Relaxed structures: F-43m BAs(110) on Fm-3m GeTe(110)

3 cells of BAs(110) on 2 of GeTe(110), with [1-1-2] along [001]; the film is strained by +1.5% and +1.5% in the plane and −0.3% along its normal. The learned potential PET-MAD placed the film on the substrate, for up to three pairs of terminations. DFT then relaxed up to 6 Å on each side of the interface, with the rest of the substrate held and the rest of the film rigid, and the same atoms of each slab alone.

The interface (42 As, 42 B, 22 Ge and 22 Te atoms), relaxed in r2SCAN+rVV10:
128
Lattice="0 5.9447 0 -8.4071 0 0 0 0 60.48" pbc="T T F"
Te -8.405 2.885 7.348
Te -4.201 2.885 7.348
Ge -8.404 0.172 7.641
Ge -4.2 0.172 7.641
Ge -6.302 3.04 9.235
Ge -2.098 3.04 9.235
Te -6.303 5.878 9.477
Te -2.099 5.878 9.477
Te -4.204 2.919 11.678
Te 0 2.919 11.678
Ge -8.405 0.193 11.761
Ge -4.202 0.193 11.761
Te -6.305 0 13.714
Te -2.102 0 13.714
Ge -6.305 2.972 13.714
Ge -2.102 2.972 13.714
Ge -4.204 0 15.815
Ge 0 0 15.815
Te -4.204 2.972 15.815
Te 0 2.972 15.815
Te -6.305 0 17.917
Te -2.102 0 17.917
Ge -6.305 2.972 17.917
Ge -2.102 2.972 17.917
Ge -4.204 0 20.019
Ge 0 0 20.019
Te -4.204 2.972 20.019
Te 0 2.972 20.019
Te -6.305 0 22.121
Te -2.102 0 22.121
Ge -6.305 2.972 22.121
Ge -2.102 2.972 22.121
Te -8.374 2.965 24.25
Te -4.248 2.98 24.185
Ge -8.37 5.783 24.378
Ge -4.278 5.853 24.382
Ge -6.293 2.795 26.064
Te -2.068 0.126 26.172
Te -6.3 0.047 26.393
Ge -2.747 3.784 27.479
Ge -0.702 0.181 28.867
Te -0.211 3.409 28.856
Ge -3.012 5.432 29.407
Te -4.728 1.58 29.456
B -0.691 2.649 31.029
As -8.2 0.759 31.099
As -5.566 4.569 31.065
B -6.079 0.648 31.165
As -2.809 2.687 31.227
B -3.51 4.613 31.223
As -8.344 3.682 32.74
B -6.241 3.647 32.788
As -2.703 5.645 32.813
B -0.594 5.664 32.768
As -5.507 1.684 32.852
B -3.438 1.653 32.872
As -8.319 0.696 34.476
B -6.231 0.674 34.498
As -2.706 2.68 34.508
B -0.623 2.675 34.458
As -5.532 4.648 34.476
B -3.418 4.646 34.489
As -5.52 1.681 36.165
B -3.422 1.676 36.165
As -8.322 3.663 36.165
B -6.225 3.658 36.165
As -2.717 5.644 36.165
B -0.62 5.639 36.165
As -8.322 0.691 37.851
B -6.225 0.685 37.851
As -2.717 2.672 37.851
B -0.62 2.667 37.851
B -3.422 4.649 37.851
As -5.52 4.654 37.851
As -5.52 1.681 39.537
B -3.422 1.676 39.537
As -8.322 3.663 39.537
B -6.225 3.658 39.537
As -2.717 5.644 39.537
B -0.62 5.639 39.537
As -8.322 0.691 41.222
B -6.225 0.685 41.223
As -2.717 2.672 41.222
B -0.62 2.667 41.223
B -3.422 4.649 41.223
As -5.52 4.654 41.222
As -5.52 1.681 42.908
B -3.422 1.676 42.908
As -8.322 3.663 42.908
B -6.225 3.658 42.908
As -2.717 5.644 42.908
B -0.62 5.639 42.908
As -8.322 0.691 44.594
B -6.225 0.685 44.594
As -2.717 2.672 44.594
B -0.62 2.667 44.594
B -3.422 4.649 44.594
As -5.52 4.654 44.594
As -5.52 1.681 46.28
B -3.422 1.676 46.28
As -8.322 3.663 46.28
B -6.225 3.658 46.28
As -2.717 5.644 46.28
B -0.62 5.639 46.28
As -8.322 0.691 47.966
B -6.225 0.685 47.966
As -2.717 2.672 47.966
B -0.62 2.667 47.966
B -3.422 4.649 47.966
As -5.52 4.654 47.966
As -5.525 1.677 49.648
B -3.428 1.669 49.637
As -8.328 3.658 49.648
B -6.23 3.65 49.637
As -2.723 5.64 49.648
B -0.625 5.632 49.637
As -8.304 0.722 51.335
B -6.227 0.685 51.342
As -2.7 2.704 51.335
B -0.623 2.667 51.342
B -3.425 4.648 51.342
As -5.502 4.685 51.335
B -3.579 1.465 52.623
B -6.381 3.446 52.623
B -0.776 5.428 52.623
As -5.554 1.643 53.134
As -8.356 3.624 53.134
As -2.752 5.606 53.134

The strained slab of F-43m BAs(110) alone (42 As and 42 B atoms), relaxed in r2SCAN+rVV10:
84
Lattice="0 5.9447 0 -8.4071 0 0 0 0 35.84" pbc="T T F"
As -8.338 0.623 6.846
As -2.734 2.605 6.846
As -5.536 4.586 6.846
B -6.362 0.445 7.369
B -0.758 2.426 7.37
B -3.561 4.407 7.372
As -5.478 1.694 8.654
B -3.4 1.66 8.651
B -6.202 3.642 8.651
As -8.281 3.675 8.653
B -0.598 5.623 8.651
As -2.676 5.657 8.655
As -8.302 0.672 10.333
B -6.209 0.659 10.347
B -0.604 2.642 10.347
As -2.697 2.653 10.333
As -5.5 4.635 10.333
B -3.406 4.622 10.347
As -5.497 1.664 12.019
B -3.399 1.659 12.019
As -8.299 3.645 12.019
B -6.202 3.64 12.019
As -2.694 5.627 12.019
B -0.597 5.622 12.019
As -8.299 0.673 13.705
B -6.202 0.668 13.705
B -0.597 2.649 13.705
As -2.694 2.654 13.705
As -5.497 4.636 13.705
B -3.399 4.631 13.705
As -5.497 1.664 15.391
B -3.399 1.659 15.391
As -8.299 3.645 15.391
B -6.202 3.64 15.391
As -2.694 5.627 15.391
B -0.597 5.622 15.391
As -8.299 0.673 17.077
B -6.202 0.668 17.077
B -0.597 2.649 17.077
As -2.694 2.654 17.077
As -5.497 4.636 17.077
B -3.399 4.631 17.077
As -5.497 1.664 18.763
B -3.399 1.659 18.763
As -8.299 3.645 18.763
B -6.202 3.64 18.763
As -2.694 5.627 18.763
B -0.597 5.622 18.763
As -8.299 0.673 20.448
B -6.202 0.668 20.448
B -0.597 2.649 20.448
As -2.694 2.654 20.448
As -5.497 4.636 20.448
B -3.399 4.631 20.448
As -5.497 1.664 22.134
B -3.399 1.659 22.134
As -8.299 3.645 22.134
B -6.202 3.64 22.134
As -2.694 5.627 22.134
B -0.597 5.622 22.134
As -8.299 0.673 23.82
B -6.202 0.668 23.82
B -0.597 2.649 23.82
As -2.694 2.654 23.82
As -5.497 4.636 23.82
B -3.399 4.631 23.82
As -5.502 1.659 25.502
B -3.404 1.651 25.491
As -8.304 3.641 25.502
B -6.207 3.633 25.491
As -2.7 5.622 25.502
B -0.602 5.614 25.491
As -8.281 0.705 27.189
B -6.204 0.667 27.196
B -0.599 2.649 27.196
As -2.676 2.686 27.189
B -3.402 4.631 27.196
As -5.479 4.668 27.189
B -3.555 1.447 28.477
B -6.358 3.429 28.477
B -0.753 5.41 28.477
As -5.531 1.625 28.988
As -8.333 3.607 28.988
As -2.728 5.588 28.988
